Relaxed structures from a DFT study of a vacancy of Ge next to interstitial H in GeO2 (P42/mnm)

They can include metastable forms and reference structures, such as a clean host or a free molecule. Learned potentials proposed many of the starting structures, and made any amorphous part.

A periodic cell (Ge47HO96, charge -2, net moment 1 μB), relaxed in HSEsol:
144
Lattice="0 8.7437 8.5478 8.7437 0 -8.5478 0 8.7437 -8.5478" pbc="T T T"
O 7.391 7.391 -14.286
Ge 8.725 8.726 -14.258
O 7.882 9.579 -12.831
Ge 6.564 10.926 -12.817
Ge 8.739 4.373 -11.402
O 7.403 7.406 -11.407
Ge 4.372 8.744 -11.404
Ge 8.74 8.745 -11.4
O 5.702 10.075 -11.401
O 7.406 11.756 -11.398
Ge 8.732 13.146 -11.347
O 7.891 5.225 -9.972
Ge 6.557 6.561 -9.975
O 5.224 7.897 -9.974
O 3.524 9.595 -9.973
O 7.887 9.588 -9.975
Ge 6.547 10.945 -9.971
O 5.184 12.234 -9.978
O 7.963 13.926 -9.959
Ge 8.728 13.127 -8.581
O 7.41 3.049 -8.544
Ge 4.375 4.376 -8.545
O 5.711 5.715 -8.544
O 3.049 7.417 -8.546
O 7.404 7.408 -8.544
Ge 4.373 8.748 -8.542
O 1.342 10.089 -8.536
O 5.707 10.066 -8.548
O 7.393 11.757 -8.54
Ge 4.426 13.163 -8.533
O 5.663 14.401 -8.478
O 7.445 16.181 -8.524
Ge 6.503 15.242 -7.205
O 7.899 0.861 -7.125
Ge 6.557 2.192 -7.125
O 5.234 3.543 -7.113
O 3.539 5.237 -7.115
O 7.894 5.223 -7.112
Ge 2.191 6.565 -7.125
Ge 6.556 6.56 -7.104
O 0.867 7.911 -7.124
O 5.219 7.898 -7.114
O 3.525 9.595 -7.111
O 7.895 9.596 -7.127
Ge 2.196 10.945 -7.117
Ge 6.546 10.927 -7.121
O 5.181 12.209 -7.094
O 7.908 13.964 -7.128
O 5.705 1.351 -5.697
O 3.05 3.039 -5.694
O 7.405 3.036 -5.693
Ge 4.394 4.408 -5.689
Ge 8.738 4.376 -5.673
O 1.337 5.715 -5.704
O 5.726 5.736 -5.674
O 3.033 7.407 -5.693
O 7.423 7.428 -5.708
Ge 4.372 8.741 -5.677
O 1.33 10.08 -5.697
O 5.72 10.065 -5.687
O 3.025 11.775 -5.68
O 7.397 11.79 -5.706
Ge 4.368 13.114 -5.694
O 5.697 14.441 -5.691
O 5.227 3.537 -4.26
O 3.491 5.207 -4.273
O 7.88 5.217 -4.256
Ge 2.174 6.558 -4.274
O 0.83 7.885 -4.283
O 5.209 7.883 -4.257
O 3.527 9.589 -4.259
O 7.932 9.647 -4.302
Ge 2.174 10.926 -4.268
Ge 6.567 10.936 -4.275
O 0.839 12.276 -4.253
O 5.222 12.267 -4.271
O 3.523 13.968 -4.271
O 7.898 13.967 -4.283
Ge 6.558 15.303 -4.302
O 5.223 16.645 -4.286
Ge 6.634 6.649 -4.204
O 3.016 3.022 -2.856
O 5.731 5.581 -2.935
O 3 7.409 -2.86
O 7.458 7.462 -2.891
Ge 8.707 8.711 -2.865
O 1.327 10.069 -2.862
O 5.721 10.105 -2.856
O 3.039 11.782 -2.86
O 1.363 14.468 -2.857
O 5.711 14.458 -2.856
Ge 4.312 4.338 -2.835
O 1.323 5.703 -2.849
Ge 4.389 8.738 -2.81
O 7.409 11.796 -2.849
Ge 4.37 13.115 -2.848
O 3.052 16.156 -2.848
Ge 2.179 2.181 -1.417
O 0.844 3.524 -1.424
O 3.511 5.218 -1.435
Ge 2.191 6.559 -1.427
O 0.839 7.891 -1.427
O 5.163 7.926 -1.441
O 3.482 9.636 -1.423
O 7.921 9.625 -1.42
Ge 2.188 10.93 -1.424
Ge 6.565 10.922 -1.424
O 0.896 12.221 -1.422
O 5.229 12.276 -1.423
O 3.532 13.973 -1.423
Ge 2.178 15.311 -1.423
O 0.877 16.664 -1.421
H 7.232 7.056 -0.862
Ge 0.013 0.016 -0.007
O 3.032 3.044 -0.002
Ge -0.001 4.376 0.007
O 1.324 5.706 -0.004
O 3.01 7.396 0.007
Ge 4.392 8.709 -0.044
Ge 0.002 8.751 -0.002
O 1.337 10.078 0.011
O 5.711 10.105 0.003
O 3.051 11.792 0.011
O 1.372 14.457 0.009
O 0.845 3.529 1.438
Ge 2.181 6.546 1.426
O 0.849 7.894 1.42
O 5.227 7.907 1.416
O 3.531 9.59 1.405
Ge 2.204 10.939 1.417
O 0.853 12.27 1.411
O 3.468 5.185 1.451
O 3.046 7.399 2.84
Ge 4.375 8.745 2.825
Ge 0.011 8.755 2.842
O 1.348 10.09 2.83
Ge -0.001 13.119 2.828
O 1.321 5.721 2.861
O 0.9 7.933 4.247
Ge 2.192 6.571 4.273
O 3.523 9.592 4.263
Ge 2.172 10.918 4.265
O 0.846 12.268 4.263
O 1.334 10.079 5.698

A periodic cell (Ge47HO96, charge -3), relaxed in HSEsol:
144
Lattice="0 8.7437 8.5478 8.7437 0 -8.5478 0 8.7437 -8.5478" pbc="T T T"
O 7.392 7.393 -14.289
Ge 8.727 8.728 -14.258
O 7.882 9.578 -12.833
O 7.403 7.403 -11.404
Ge 4.376 8.745 -11.404
Ge 8.742 8.742 -11.401
O 5.71 10.061 -11.4
O 7.403 11.749 -11.407
Ge 8.719 13.143 -11.356
O 7.891 5.226 -9.971
Ge 6.556 6.557 -9.965
O 5.225 7.892 -9.971
O 3.531 9.592 -9.973
O 7.886 9.585 -9.975
Ge 6.544 10.949 -9.974
O 5.193 12.23 -9.973
O 7.961 13.919 -9.964
Ge 8.724 13.128 -8.588
O 7.414 3.052 -8.547
Ge 4.374 4.374 -8.545
O 5.713 5.713 -8.535
O 3.052 7.415 -8.547
O 7.403 7.403 -8.535
Ge 4.377 8.746 -8.54
Ge 8.742 8.743 -8.548
O 5.709 10.063 -8.548
O 7.4 11.751 -8.539
O 5.661 14.405 -8.473
O 7.445 16.19 -8.532
Ge 6.503 15.247 -7.212
O 7.91 0.867 -7.129
Ge 6.562 2.193 -7.127
O 5.229 3.531 -7.123
O 3.53 5.229 -7.123
O 7.899 5.219 -7.11
Ge 2.193 6.562 -7.127
Ge 6.558 6.559 -7.071
O 0.866 7.91 -7.129
O 5.219 7.899 -7.11
O 3.527 9.594 -7.112
O 7.888 9.589 -7.123
Ge 2.198 10.942 -7.125
Ge 6.547 10.928 -7.122
O 5.185 12.213 -7.099
O 7.906 13.967 -7.133
O 5.721 1.327 -5.712
O 3.035 3.035 -5.712
O 7.409 3.03 -5.699
Ge 4.392 4.392 -5.691
O 1.326 5.721 -5.712
O 5.713 5.713 -5.681
O 3.03 7.41 -5.699
O 7.407 7.407 -5.671
Ge 4.375 8.744 -5.672
Ge 8.731 8.731 -5.698
O 1.333 10.077 -5.703
O 5.717 10.076 -5.69
O 3.029 11.773 -5.686
O 7.398 11.794 -5.707
Ge 4.37 13.114 -5.701
Ge 8.742 13.122 -5.724
O 5.699 14.443 -5.692
Ge 2.19 2.191 -4.276
Ge 6.546 2.186 -4.278
O 5.188 3.466 -4.301
O 3.465 5.188 -4.301
O 7.913 5.211 -4.265
Ge 2.186 6.547 -4.278
O 0.834 7.882 -4.285
O 5.21 7.913 -4.265
O 3.52 9.594 -4.256
O 7.933 9.653 -4.3
Ge 2.178 10.922 -4.27
Ge 6.57 10.935 -4.275
O 0.85 12.264 -4.256
O 5.224 12.27 -4.273
O 3.526 13.968 -4.273
O 7.895 13.969 -4.285
Ge 6.558 15.302 -4.301
O 5.225 16.639 -4.285
Ge 6.564 6.565 -4.102
O 3.042 3.043 -2.861
Ge 0.001 4.376 -2.856
Ge 4.432 4.433 -2.856
O 1.317 5.711 -2.852
O 5.659 5.66 -2.921
O 3.005 7.403 -2.859
O 7.467 7.468 -2.883
Ge 8.707 8.708 -2.869
O 1.324 10.068 -2.863
O 5.72 10.113 -2.856
O 3.04 11.784 -2.861
Ge 4.37 13.114 -2.851
O 1.369 14.464 -2.856
O 5.712 14.456 -2.853
Ge 4.399 8.719 -2.808
O 7.41 11.801 -2.849
O 3.057 16.154 -2.849
Ge 2.206 2.207 -1.437
O 0.847 3.531 -1.425
O 3.486 5.194 -1.425
Ge 2.205 6.544 -1.427
O 0.841 7.886 -1.427
O 5.175 7.962 -1.416
O 3.473 9.638 -1.427
O 7.925 9.631 -1.422
Ge 2.185 10.929 -1.426
Ge 6.567 10.922 -1.426
O 0.894 12.217 -1.427
O 5.229 12.277 -1.424
O 3.533 13.973 -1.424
Ge 2.178 15.311 -1.426
O 0.887 16.67 -1.422
H 7.147 7.149 -0.88
Ge 0.022 0.022 -0.012
O 1.352 1.352 -0.001
O 3.041 3.041 0.001
Ge 0.002 4.378 0.008
Ge 4.424 4.425 0
O 1.319 5.71 0
O 3.006 7.4 0.008
Ge 4.384 8.725 -0.04
O 1.329 10.074 0.012
O 5.713 10.115 0.005
O 3.043 11.787 0.011
O 1.37 14.458 0.005
O 0.85 3.528 1.436
O 3.469 5.186 1.449
Ge 2.184 6.547 1.425
O 0.844 7.889 1.425
O 5.223 7.907 1.415
O 3.527 9.59 1.406
Ge 2.187 10.931 1.422
O 0.846 12.271 1.406
O 3.049 7.399 2.84
Ge 4.377 8.742 2.824
O 1.341 10.085 2.838
Ge 0 4.375 2.876
O 1.332 5.718 2.857
O 0.909 7.933 4.248
Ge 2.191 6.57 4.273
O 3.531 9.589 4.259
O 0.845 12.275 4.259
O 1.342 10.086 5.696
